Relaxed structures from a DFT study of these cases:
- an In vacancy with added H near the interface of amorphous Al2O3 on amorphous In3GaZn2O8
- an In vacancy near the interface of amorphous Al2O3 on amorphous In3GaZn2O8

They can include metastable forms and reference structures, such as a clean host or a free molecule. Learned potentials proposed many of the starting structures, and made any amorphous part.

A periodic cell (Al52Ga10In29O158Zn20, net moment 1 μB), relaxed in HSE06:
269
Lattice="11 0 0 0 11 0 0 0 26.1985" pbc="T T T"
O 7.522 9.472 0.245
O 0.319 10.062 0.202
In 8.254 3.528 0.367
O 5.534 7.172 0.631
In 2.564 3.755 0.667
Zn 6.932 0.241 0.817
Zn 3.589 0.357 0.777
O 9.223 5.176 1.036
Ga 5.725 5.283 1.058
In 3.463 7.473 1.102
O 1.312 7.719 1.141
In 9.379 9.119 1.056
O 5.96 3.204 1.156
O 3.851 5.227 1.431
In 0.081 6.025 1.394
Zn 0.044 2.402 1.622
O 9.168 2.272 1.705
O 3.259 9.689 1.752
O 3.283 2.046 1.942
Zn 1.32 9.729 1.95
O 1.035 3.96 2.283
O 5.859 0.176 2.436
O 9.447 7.508 2.369
O 8.84 10.539 2.54
O 0.853 0.783 2.595
Zn 8.452 5.749 2.725
In 5.329 2.164 2.809
O 6.511 5.661 2.776
O 3.9 7.283 3.16
Zn 4.086 5.196 3.433
Ga 10.288 0.081 3.523
Ga 2.325 1.538 3.497
Zn 8.848 2.741 3.521
O 0.555 6.501 3.587
O 0.224 9.438 3.624
In 4.227 9.457 3.591
O 7.135 2.018 3.982
O 9.418 4.513 4.036
Ga 10.199 7.738 4.063
In 7.233 10.737 4.125
O 4.712 3.549 4.237
O 6.117 8.969 4.183
O 3.557 0.383 4.292
In 0.631 4.443 4.317
Zn 2.294 7.109 4.3
In 6.384 6.931 4.548
O 10.05 1.531 4.591
O 2.624 5.269 4.835
O 1.756 2.579 4.913
O 8.511 7.142 4.931
O 2.857 8.745 5.208
Zn 1.105 9.516 5.408
O 8.885 10.206 5.456
In 6.306 2.938 5.666
O 6.836 5.059 5.801
O 10.796 8.089 5.869
Zn 4.367 0.5 6.05
O 6.412 0.513 6.02
In 8.952 5.006 6.059
O 5.014 6.978 6.127
In 3.145 3.859 6.188
O 0.088 4.894 6.297
In 9.168 1.049 6.422
Zn 1.111 1.645 6.575
O 4.535 2.363 6.636
In 8.846 8.416 6.698
O 8.113 2.974 6.766
O 1.037 10.705 6.881
Zn 0.344 6.607 7.09
In 3.817 8.301 7.089
Zn 5.78 5.681 7.323
O 10.515 2.123 7.552
O 9.284 6.449 7.636
O 4.328 10.284 7.591
O 2.142 2.82 7.773
O 7.156 8.753 7.757
O 1.721 7.827 7.885
O 4.185 4.7 7.984
In 6.45 10.756 8.012
Ga 0.934 9.546 8.276
O 8.446 0.457 8.356
In 4.069 2.561 8.712
In 8.08 2.526 8.828
O 10.199 9.241 8.9
O 6.104 1.834 8.956
In 0.434 3.068 9.133
O 4.366 7.927 9.137
O 6.461 5.873 9.195
Zn 8.576 5.654 9.257
In 6.545 7.989 9.6
O 9.363 3.923 9.688
In 4.447 5.477 9.947
Zn 2.181 7.617 9.885
O 1.895 9.695 9.853
O 3.506 1.021 9.961
In 4.06 10.003 9.953
O 6.164 10.017 10.061
In 9.431 0.052 10.169
O 0.019 1.318 10.289
O 1.832 3.903 10.38
O 8.507 7.244 10.435
Ga 10.134 8.124 10.411
O 4.604 3.47 10.649
Zn 1.743 0.54 10.694
O 0.449 6.946 10.677
O 8.093 1.633 10.879
Zn 5.992 1.843 10.923
O 3.095 6.453 11.062
Ga 3.031 3.038 11.629
O 9.918 9.577 11.597
In 9.255 2.95 11.939
In 1.406 5.441 11.901
O 6.236 7.279 11.851
O 3.707 9.899 12.078
Zn 8.188 6.432 12.203
O 2.15 1.569 12.28
O 10.867 4.027 12.437
O 8.02 4.603 12.57
O 5.405 1.493 12.692
O 5.928 8.187 12.724
O 2.939 4.314 12.906
Zn 5.165 10.625 13.009
O 10.069 1.436 13.326
Ga 9.994 9.112 13.387
O 8.658 7.796 13.478
Ga 0.929 1.435 13.613
In 2.593 9.119 13.585
O 0.629 8.345 13.798
Zn 4.05 5.425 13.935
O 0.847 5.7 14.051
O 3.546 7.327 14.098
Ga 5.822 2.406 14.196
O 5.726 4.242 14.212
Al 10.998 4.207 14.176
Al 7.602 4.359 14.275
O 7.677 2.553 14.439
O 1.44 10.865 14.399
O 6.213 10.287 14.586
In 7.083 8.388 14.67
O 0.936 2.859 14.782
O 9.456 10.028 14.894
O 9.455 4.537 15.004
Al 0.726 7.081 15.042
In 9.121 1.181 15.204
O 7.363 5.824 15.388
O 3.05 9.306 15.697
O 5.211 1.62 15.805
O 10.167 7.285 15.911
Al 3.633 7.578 15.927
O 4.061 5.738 16.049
Al 9.031 5.938 16.039
O 5.623 7.649 16.003
Al 1.799 10.488 16.117
Al 6.07 0.065 16.176
O 1.902 6.831 16.289
O 2.942 3.466 16.446
Al 5.79 5.81 16.416
Al 9.746 9.005 16.35
Al 1.246 2.626 16.557
O 7.723 0.469 16.692
O 10.36 2.044 16.706
Al 2.427 5.146 16.725
O 8.048 8.562 16.651
O 2.017 1.061 16.838
Al 4.514 2.863 16.941
O 0.318 9.7 16.905
O 0.59 4.292 17.089
O 5.782 4.127 17.205
O 5.478 9.874 17.359
Al 9.797 3.544 17.466
Al 6.517 8.284 17.515
O 8.899 5.119 17.583
O 8.053 2.864 17.884
O 3.858 7.763 17.902
O 6.633 6.383 17.986
Al 7.267 4.425 18.152
Al 7.885 1.192 18.31
O 2.605 10.25 18.263
O 4.235 1.957 18.411
Al 4.097 9.419 18.359
O 2.525 5.295 18.488
Al 0.856 9.615 18.642
Al 2.553 1.097 18.672
O 1.416 2.53 18.771
Al 2.691 6.96 18.954
Al 1.081 4.358 19.079
O 6.473 0.586 19.187
O 10.206 3.471 19.244
O 1.311 7.998 19.168
O 10.137 9.082 19.223
O 9.315 0.846 19.313
O 6.78 8.545 19.26
Al 10.88 1.817 19.533
O 0.016 5.748 19.466
O 0.756 0.175 19.568
Al 7.19 6.811 19.703
O 7.48 4.75 19.901
Al 10.65 7.442 19.901
Al 5.069 1.546 19.957
Al 9.416 5.047 19.974
O 8.902 6.819 20.037
O 4.524 9.39 20.157
Al 9.476 10.336 20.238
Al 6.365 10.01 20.308
O 3.344 0.907 20.394
O 3.409 6.796 20.558
O 1.818 4.3 20.901
O 5.909 6.414 20.889
O 5.873 2.864 20.959
O 7.969 10.205 21.065
O 0.433 1.887 21.272
Al 6.103 4.662 21.337
Al 4.799 7.793 21.302
Al 0.934 0.176 21.45
O 5.558 0.399 21.401
Al 3.778 10.518 21.477
Al 2.91 5.501 21.636
O 0.127 7.443 21.62
O 2.075 9.837 21.565
O 9.803 4.648 21.653
O 10.395 10.388 21.727
O 6.141 8.818 21.98
Al 1.343 3.094 22.088
O 4.327 4.59 22.227
Al 6.464 1.729 22.295
Al 1.678 8.154 22.388
Al 0.077 5.766 22.525
O 3.595 8.261 22.594
O 8.126 2.299 22.701
Al 7.538 9.589 22.655
O 7.146 4.858 22.848
O 1.85 6.301 22.798
O 2.726 2.41 23.021
Al 8.785 4.096 22.99
O 0.609 4.043 23.333
O 3.957 10.923 23.294
O 0.977 0.405 23.443
Al 10.427 9.996 23.426
Al 4.1 3.405 23.527
O 8.949 8.905 23.474
O 7.019 0.09 23.586
O 5.547 2.395 23.695
O 9.792 5.902 23.774
Al 2.614 0.847 23.879
O 0.714 8.799 23.86
O 4.968 6.439 24.12
Al 8.462 1.449 24.247
Al 6.513 5.765 24.25
Al 4.102 7.905 24.22
Al 5.385 10.806 24.347
Al 9.209 7.387 24.417
O 9.789 0.312 24.559
O 9.312 3.373 24.608
O 7.514 7.121 24.847
O 5.34 9.103 24.819
Al 0.048 3.823 24.962
Al 0.494 0.594 25.348
O 3.975 3.39 25.312
O 2.78 8.048 25.357
O 2.315 0.607 25.556
Al 5.649 2.582 25.605
O 6.569 4.623 25.6
Al 0.98 8.407 25.622
O 7.423 1.793 25.656
O 5.157 0.762 25.83
O 10.223 7.776 25.797
Al 6.499 8.211 25.823
O 0.414 2.306 25.859
O 0.991 4.916 25.981

A periodic cell (Al52Ga10In29O158Zn20, net moment 1 μB), relaxed in HSE06:
269
Lattice="11 0 0 0 11 0 0 0 26.1985" pbc="T T T"
O 7.521 9.469 0.249
O 0.32 10.063 0.202
In 8.252 3.528 0.365
O 5.532 7.172 0.628
In 2.568 3.755 0.671
Zn 6.924 0.239 0.807
Zn 3.587 0.36 0.777
O 9.227 5.177 1.028
Ga 5.728 5.286 1.058
In 3.463 7.477 1.103
O 1.314 7.719 1.138
In 9.383 9.122 1.055
O 5.963 3.206 1.153
O 3.855 5.226 1.437
In 0.088 6.022 1.393
Zn 0.051 2.389 1.625
O 9.172 2.276 1.7
O 3.265 9.691 1.756
O 3.291 2.046 1.946
Zn 1.324 9.74 1.948
O 1.04 3.953 2.286
O 5.865 0.178 2.436
O 9.469 7.506 2.364
O 8.853 10.537 2.544
O 0.861 0.782 2.608
Zn 8.461 5.754 2.717
In 5.339 2.166 2.808
O 6.521 5.668 2.773
O 3.913 7.286 3.16
Zn 4.102 5.199 3.439
Ga 10.29 0.075 3.549
Ga 2.335 1.541 3.505
Zn 8.862 2.754 3.513
O 0.581 6.498 3.587
O 0.242 9.439 3.628
In 4.241 9.462 3.593
O 7.152 2.024 3.977
O 9.434 4.525 4.031
Ga 10.229 7.737 4.055
In 7.243 10.747 4.119
O 4.729 3.549 4.237
O 6.132 8.976 4.188
O 3.567 0.386 4.303
In 0.65 4.441 4.32
Zn 2.316 7.11 4.309
O 10.07 1.555 4.585
In 6.402 6.938 4.552
O 2.644 5.271 4.849
O 1.778 2.587 4.925
O 8.536 7.155 4.926
O 2.885 8.745 5.216
Zn 1.138 9.526 5.407
O 8.925 10.238 5.431
In 6.317 2.944 5.66
O 6.852 5.068 5.791
O 10.831 8.097 5.862
O 6.424 0.532 6.016
In 8.968 5.029 6.05
Zn 4.374 0.514 6.063
O 5.026 6.97 6.128
In 3.157 3.878 6.221
O 0.104 4.901 6.298
In 9.178 1.083 6.412
Zn 1.133 1.651 6.582
O 4.55 2.38 6.654
In 8.888 8.444 6.675
O 8.123 2.993 6.768
O 1.091 10.712 6.886
Zn 0.367 6.617 7.088
In 3.848 8.3 7.098
Zn 5.777 5.658 7.317
O 10.535 2.13 7.549
O 9.316 6.476 7.624
O 4.354 10.282 7.602
O 7.183 8.79 7.697
O 2.158 2.824 7.794
O 1.755 7.834 7.888
O 4.202 4.714 8.04
In 6.463 10.781 8.011
O 8.459 0.477 8.347
Ga 0.978 9.559 8.284
In 4.083 2.588 8.741
In 8.086 2.545 8.829
O 10.233 9.256 8.88
O 6.116 1.841 8.966
In 0.44 3.079 9.138
Zn 8.616 5.66 9.232
O 6.527 5.876 9.151
O 4.434 7.913 9.15
In 6.611 7.991 9.521
O 9.382 3.931 9.685
Zn 2.167 7.589 9.876
O 1.935 9.689 9.871
O 3.566 1.002 9.98
In 4.548 5.518 10.036
In 4.106 9.973 9.979
O 6.22 9.986 10.062
In 9.443 0.065 10.153
O 0.043 1.314 10.276
O 1.841 3.871 10.407
O 8.508 7.275 10.404
Ga 10.148 8.141 10.391
O 0.425 6.921 10.65
Zn 1.773 0.57 10.657
O 4.631 3.479 10.678
O 8.099 1.643 10.877
Zn 6.002 1.869 10.937
O 3.073 6.443 11.05
O 9.927 9.594 11.568
Ga 3.052 3.043 11.656
O 6.035 6.74 11.791
In 1.408 5.433 11.905
In 9.251 2.94 11.962
Zn 8.188 6.425 12.138
O 3.857 9.763 12.116
O 2.19 1.543 12.288
O 10.877 3.999 12.442
O 8.039 4.613 12.579
O 5.408 1.532 12.714
O 2.96 4.325 12.921
O 5.672 6.963 13.024
Zn 5.175 10.687 13.043
O 10.079 1.415 13.317
O 8.543 7.872 13.354
Ga 9.948 9.129 13.36
Ga 0.935 1.446 13.6
In 2.559 9.183 13.591
O 0.587 8.377 13.756
Zn 4.055 5.509 13.892
O 0.822 5.704 14.027
Ga 5.834 2.43 14.229
Al 10.993 4.208 14.181
O 3.243 7.319 14.159
O 5.748 4.256 14.281
Al 7.622 4.37 14.286
O 7.698 2.552 14.421
O 1.454 10.885 14.411
In 7.014 8.282 14.631
O 6.212 10.217 14.574
O 0.931 2.857 14.781
O 9.449 10.036 14.879
O 9.453 4.531 15.016
Al 0.789 7.106 14.994
In 9.127 1.171 15.202
O 7.38 5.852 15.383
O 3.038 9.322 15.729
O 5.215 1.589 15.804
O 10.173 7.295 15.837
O 4.02 5.735 16.026
Al 9.048 5.952 16.044
Al 3.553 7.572 15.959
O 5.566 7.622 15.978
Al 1.783 10.49 16.14
Al 6.077 0.024 16.163
Al 9.729 8.993 16.313
Al 5.758 5.774 16.376
O 1.841 6.816 16.356
O 2.932 3.45 16.453
Al 1.235 2.619 16.559
O 8.027 8.521 16.607
O 7.72 0.454 16.683
O 10.353 2.039 16.703
Al 2.403 5.129 16.732
O 2 1.06 16.854
Al 4.501 2.837 16.94
O 0.292 9.699 16.905
O 0.58 4.28 17.091
O 5.764 4.11 17.192
O 5.47 9.848 17.347
Al 9.787 3.541 17.462
Al 6.499 8.254 17.492
O 8.894 5.122 17.581
O 8.04 2.862 17.865
O 3.831 7.753 17.902
O 6.607 6.365 17.963
Al 7.252 4.426 18.136
Al 7.873 1.188 18.299
Al 4.08 9.411 18.348
O 2.585 10.245 18.273
O 4.222 1.941 18.414
O 2.52 5.275 18.496
Al 0.832 9.608 18.645
Al 2.537 1.091 18.685
O 1.403 2.526 18.787
Al 2.663 6.948 18.952
Al 1.072 4.349 19.088
O 6.461 0.576 19.175
O 10.189 3.466 19.242
O 1.292 7.994 19.175
O 6.769 8.529 19.238
O 10.12 9.077 19.231
O 9.299 0.848 19.311
Al 10.864 1.815 19.539
O 0.007 5.742 19.469
O 0.736 0.17 19.574
Al 7.174 6.798 19.688
O 7.465 4.744 19.887
Al 10.634 7.437 19.905
Al 5.06 1.534 19.958
Al 9.404 5.04 19.97
O 8.887 6.81 20.028
O 4.514 9.383 20.146
Al 9.467 10.338 20.238
Al 6.356 9.996 20.292
O 3.33 0.902 20.402
O 3.391 6.793 20.555
O 1.806 4.296 20.907
O 5.893 6.404 20.877
O 5.866 2.854 20.957
O 7.957 10.195 21.055
O 0.419 1.884 21.278
Al 6.093 4.654 21.33
Al 4.787 7.785 21.291
O 5.551 0.388 21.394
Al 0.922 0.173 21.455
Al 3.769 10.506 21.476
Al 2.9 5.498 21.636
O 0.112 7.438 21.623
O 2.062 9.831 21.565
O 9.791 4.646 21.651
O 10.38 10.391 21.732
O 6.133 8.806 21.967
Al 1.334 3.088 22.093
O 4.319 4.585 22.225
Al 6.459 1.717 22.293
Al 1.667 8.15 22.385
Al 0.067 5.761 22.524
O 3.589 8.26 22.588
Al 7.526 9.582 22.646
O 8.12 2.296 22.698
O 7.138 4.855 22.842
O 1.841 6.3 22.798
O 2.72 2.409 23.024
Al 8.776 4.091 22.987
O 0.6 4.041 23.335
O 3.952 10.918 23.292
O 0.973 0.404 23.444
Al 10.413 9.989 23.427
Al 4.096 3.402 23.526
O 8.936 8.9 23.472
O 7.011 0.086 23.577
O 5.542 2.389 23.692
O 9.784 5.896 23.776
Al 2.611 0.845 23.879
O 0.707 8.798 23.858
O 4.962 6.438 24.115
Al 8.464 1.453 24.246
Al 6.507 5.763 24.245
Al 4.1 7.906 24.215
Al 5.38 10.805 24.343
Al 9.204 7.384 24.417
O 9.784 0.308 24.559
O 9.307 3.366 24.604
O 7.509 7.117 24.845
O 5.341 9.102 24.814
Al 0.044 3.819 24.964
Al 0.491 0.592 25.344
O 3.974 3.389 25.312
O 2.78 8.053 25.354
O 2.313 0.608 25.556
Al 5.649 2.583 25.601
O 6.567 4.621 25.595
Al 0.979 8.407 25.62
O 7.42 1.791 25.653
O 5.156 0.76 25.829
O 10.22 7.78 25.793
Al 6.498 8.21 25.82
O 0.407 2.301 25.859
O 0.993 4.91 25.982

A periodic cell (Al52Ga10In29O158Zn20, charge -1), relaxed in HSE06:
269
Lattice="11 0 0 0 11 0 0 0 26.1985" pbc="T T T"
O 0.355 10.1 0.21
In 8.3 3.521 0.311
O 7.519 9.453 0.254
O 5.559 7.148 0.628
In 2.575 3.76 0.655
Zn 6.903 0.21 0.833
Zn 3.572 0.374 0.782
O 9.255 5.175 1.03
Ga 5.743 5.261 1.062
In 3.487 7.475 1.103
In 9.381 9.136 1.086
O 5.96 3.189 1.151
O 1.334 7.737 1.152
O 3.868 5.222 1.436
In 0.106 6.038 1.409
Zn 0.053 2.43 1.603
O 9.174 2.291 1.7
O 3.275 9.704 1.76
O 3.295 2.058 1.948
Zn 1.334 9.743 1.957
O 1.05 3.975 2.292
O 9.457 7.513 2.394
O 5.861 0.172 2.465
O 0.868 0.815 2.597
O 8.847 10.553 2.555
Zn 8.469 5.746 2.709
In 5.345 2.166 2.818
O 6.531 5.658 2.779
O 3.918 7.29 3.158
Zn 4.106 5.2 3.44
Ga 10.308 0.11 3.515
Ga 2.341 1.563 3.512
Zn 8.851 2.761 3.513
O 0.577 6.516 3.602
O 0.237 9.464 3.632
In 4.244 9.476 3.604
O 7.152 2.019 3.998
O 9.433 4.528 4.04
Ga 10.213 7.748 4.087
O 4.737 3.553 4.234
O 6.134 8.973 4.193
In 7.242 10.746 4.16
O 3.565 0.402 4.317
In 0.652 4.45 4.327
Zn 2.32 7.121 4.311
O 10.051 1.55 4.585
In 6.412 6.937 4.562
O 1.777 2.6 4.932
O 2.651 5.281 4.851
O 8.53 7.166 4.965
O 2.888 8.755 5.215
Zn 1.136 9.532 5.414
O 8.885 10.225 5.492
In 6.31 2.956 5.674
O 6.848 5.074 5.799
O 10.826 8.115 5.878
O 6.398 0.533 6.043
Zn 4.358 0.539 6.092
In 8.969 5.036 6.061
O 5.02 6.982 6.129
In 3.141 3.917 6.258
O 0.115 4.91 6.301
In 9.169 1.086 6.421
Zn 1.158 1.644 6.59
O 4.539 2.415 6.671
O 8.12 2.997 6.777
In 8.879 8.446 6.751
O 1.139 10.709 6.899
Zn 0.374 6.629 7.104
In 3.845 8.303 7.115
Zn 5.775 5.685 7.331
O 10.551 2.105 7.531
O 9.34 6.474 7.626
O 4.345 10.287 7.619
O 2.148 2.847 7.804
O 7.179 8.765 7.817
O 1.775 7.834 7.896
In 6.456 10.759 8.038
O 4.191 4.755 8.081
Ga 0.993 9.551 8.295
O 8.441 0.49 8.355
In 4.075 2.641 8.769
In 8.058 2.556 8.848
O 10.237 9.24 8.848
O 6.095 1.859 8.991
In 0.409 3.08 9.132
O 6.554 5.877 9.123
Zn 8.611 5.663 9.226
O 4.378 7.925 9.188
O 9.39 3.931 9.643
In 6.58 7.995 9.69
Zn 2.255 7.608 9.915
O 1.926 9.706 9.893
O 3.54 1.042 9.977
In 4.083 10.021 9.989
In 9.438 0.055 10.138
In 4.638 5.561 10.102
O 6.182 10.031 10.106
O 0.03 1.314 10.272
O 1.826 3.874 10.396
O 8.535 7.248 10.402
Ga 10.152 8.123 10.377
O 0.47 6.921 10.565
Zn 1.765 0.613 10.674
O 4.634 3.507 10.714
O 8.089 1.626 10.881
Zn 5.993 1.877 10.966
O 3.107 6.432 11.161
O 9.889 9.582 11.53
O 6.061 6.762 11.629
Ga 3.051 3.101 11.691
In 1.299 5.4 11.835
In 9.226 2.855 12.043
Zn 8.006 6.383 12.115
O 3.821 9.847 12.13
O 2.202 1.584 12.31
O 10.892 3.885 12.454
O 8.061 4.555 12.59
O 5.427 1.565 12.76
O 2.952 4.405 12.931
O 5.542 7.128 12.941
Zn 5.198 10.698 13.055
Zn 3.865 6.041 13.243
O 10.11 1.352 13.336
O 8.483 7.862 13.291
Ga 9.87 9.105 13.332
Ga 0.948 1.496 13.625
In 2.491 9.353 13.595
O 0.552 8.469 13.67
O 0.718 5.756 13.898
Al 0.001 4.227 14.18
O 2.878 7.407 14.176
Ga 5.897 2.412 14.296
Al 7.742 4.337 14.311
O 7.773 2.499 14.381
O 5.865 4.241 14.458
In 6.896 8.167 14.526
O 1.473 10.968 14.492
O 6.22 10.178 14.567
O 0.934 2.893 14.817
Al 0.942 7.157 14.861
O 9.437 10.028 14.867
O 9.486 4.512 15.056
In 9.167 1.123 15.233
O 7.439 5.864 15.315
O 10.242 7.307 15.733
O 5.248 1.554 15.84
O 3.05 9.324 15.75
Al 5.64 5.483 15.873
O 3.901 5.706 15.869
O 5.52 7.477 15.913
Al 9.077 6.022 16.028
Al 3.512 7.526 15.974
Al 1.794 10.478 16.207
Al 6.109 10.96 16.167
Al 9.727 8.944 16.257
O 1.789 6.798 16.376
O 2.921 3.412 16.497
O 8.033 8.405 16.55
Al 1.223 2.617 16.598
O 7.735 0.442 16.702
O 10.342 2.043 16.737
Al 2.4 5.113 16.7
O 1.974 1.053 16.908
O 0.273 9.689 16.917
Al 4.495 2.815 16.961
O 0.573 4.272 17.121
O 5.717 4.135 17.151
O 5.493 9.76 17.311
Al 6.504 8.092 17.45
Al 9.758 3.573 17.455
O 8.917 5.17 17.561
O 7.996 2.923 17.838
O 3.823 7.724 17.886
Al 7.214 4.557 18.093
O 6.682 6.359 18.054
Al 7.862 1.24 18.29
Al 4.094 9.38 18.314
O 2.588 10.218 18.275
O 4.205 1.92 18.432
O 2.52 5.261 18.481
Al 2.515 1.074 18.709
Al 0.816 9.584 18.651
O 1.394 2.525 18.815
Al 2.659 6.928 18.935
Al 1.069 4.352 19.072
O 6.456 0.582 19.168
O 1.292 7.977 19.189
O 6.789 8.542 19.217
O 9.283 0.863 19.319
O 10.16 3.467 19.25
O 10.126 9.067 19.271
Al 10.85 1.824 19.535
O 0.004 5.725 19.518
O 0.736 0.167 19.568
Al 7.205 6.836 19.715
O 7.483 4.709 19.904
Al 10.641 7.425 19.938
Al 5.048 1.515 19.955
Al 9.392 5.024 20.013
O 8.902 6.805 20.112
O 4.522 9.374 20.132
Al 9.463 10.348 20.238
Al 6.369 9.989 20.256
O 3.321 0.88 20.424
O 3.415 6.782 20.535
O 5.858 2.84 20.95
O 1.829 4.289 20.898
O 5.922 6.404 20.9
O 7.955 10.199 21.06
O 0.418 1.882 21.281
Al 6.123 4.65 21.297
Al 4.801 7.775 21.269
Al 0.928 0.171 21.441
O 5.551 0.369 21.4
Al 3.771 10.473 21.48
Al 2.928 5.487 21.616
O 0.14 7.431 21.646
O 2.058 9.822 21.576
O 9.773 4.636 21.715
O 10.38 10.403 21.735
O 6.141 8.787 21.962
Al 1.362 3.08 22.078
O 4.342 4.574 22.216
Al 6.423 1.715 22.264
Al 1.686 8.139 22.392
Al 0.115 5.755 22.551
O 3.614 8.264 22.58
Al 7.544 9.531 22.63
O 8.107 2.191 22.709
O 7.148 4.794 22.838
O 1.898 6.301 22.792
Al 8.732 3.932 22.944
O 2.748 2.39 23.002
O 0.667 4.043 23.326
O 3.951 10.896 23.306
Al 10.445 9.983 23.425
O 0.972 0.403 23.457
Al 4.111 3.394 23.516
O 8.964 8.885 23.463
O 7.021 0.007 23.62
O 5.55 2.36 23.692
Al 2.614 0.844 23.875
O 10.002 5.965 23.897
O 0.732 8.796 23.873
O 4.997 6.418 24.119
Al 8.354 1.252 24.232
Al 6.542 5.734 24.236
Al 4.111 7.873 24.206
Al 9.261 7.397 24.442
Al 5.369 10.763 24.36
O 9.78 0.274 24.569
O 9.306 3.46 24.582
O 7.551 7.093 24.83
O 5.347 9.065 24.821
Al 0.028 3.926 24.935
Al 0.485 0.637 25.343
O 3.992 3.386 25.302
O 2.798 8.043 25.357
O 2.314 0.677 25.56
Al 5.656 2.567 25.607
O 6.588 4.601 25.597
Al 0.995 8.43 25.636
O 7.426 1.763 25.654
O 5.159 0.737 25.836
O 0.373 2.358 25.834
O 10.224 7.84 25.843
Al 6.521 8.177 25.81
O 1.027 4.945 25.993
